Relaxed point defects in Sr3Ge2As4 (C2/c)

Each is one defect in a periodic cell, named by the atoms that it adds and removes. Nearby atoms may have rearranged, and its site needn't be the most stable one. Unless it was free, the lattice is the bulk crystal's, which may come from another functional.

One Sr vacancy (As32Ge16Sr23), relaxed in r2SCAN:
71
Lattice="1.5958 0 12.4713 -8.5469 -8.5341 6.0152 15.498 0 -24.5017" pbc="T T T"
Ge 13.714 -1.061 -19.339
As 8.294 -5.466 -16.881
Sr 10.713 -3.21 -16.887
As 13.037 -1.056 -16.915
Ge 7.092 -7.513 -16.379
As 6.423 -7.51 -13.952
Sr 8.693 -5.174 -13.782
As 11.066 -3.112 -13.741
Sr 13.413 -1.123 -13.688
Ge 9.833 -1.058 -13.223
As 9.182 -1.059 -10.777
Sr 6.765 -7.446 -10.718
As 4.442 -5.466 -10.746
As 9.126 -5.459 -10.661
Sr 11.395 -3.297 -10.667
Sr 6.769 -3.156 -10.679
As 13.814 -1.096 -10.444
Ge 3.198 -7.511 -10.274
Ge 13.122 -1.057 -8.024
As 2.581 -7.522 -7.817
Sr 4.859 -5.209 -7.64
As 11.962 -3.158 -7.609
As 7.169 -7.494 -7.481
Sr 9.485 -5.301 -7.524
As 7.114 -2.978 -7.506
Sr 9.551 -1.074 -7.456
Ge 6.025 -0.832 -7.117
Ge 6.495 -7.516 -5.056
Sr 2.944 -7.462 -4.575
As 0.602 -5.463 -4.648
Sr 2.833 -3.251 -4.596
As 5.906 -0.073 -4.644
As 5.3 -5.456 -4.526
Sr 7.66 -3.28 -4.435
As 9.951 -1.067 -4.29
Ge -0.628 -7.504 -4.153
Ge 9.235 -1.007 -1.917
As -1.214 -7.414 -1.771
Sr 1.033 -5.246 -1.475
As 3.347 -3.02 -1.523
Sr 5.671 -5.348 -1.401
Sr 5.683 -1 -1.415
As 3.333 -7.523 -1.331
As 7.989 -3.028 -1.349
Ge 2.064 -1.049 -0.934
Ge 2.559 -7.499 1.116
As -2.978 -6.116 1.421
Sr -0.842 -3.275 1.536
As 1.412 -1.06 1.489
As 1.434 -5.454 1.6
Sr 3.753 -3.329 1.641
As 6.041 -1.019 1.836
Ge -4.784 -7.561 2.132
Ge 5.388 -0.975 4.275
As -5.29 -7.458 4.521
Sr -2.793 -5.309 4.568
As -0.571 -3.097 4.647
As -0.557 -7.483 4.726
Sr 1.81 -5.392 4.683
Sr 1.777 -1.117 4.702
As 4.2 -3.02 4.78
Ge -1.184 -7.526 7.134
Sr -4.825 -7.434 7.704
As -2.442 -5.504 7.677
Sr -0.158 -3.364 7.755
As 2.107 -1.077 7.948
Ge 1.462 -1.046 10.396
Sr -2.066 -5.393 10.772
As -4.484 -7.455 10.912
As 0.285 -3.107 10.882
Ge -5.24 -7.524 13.29
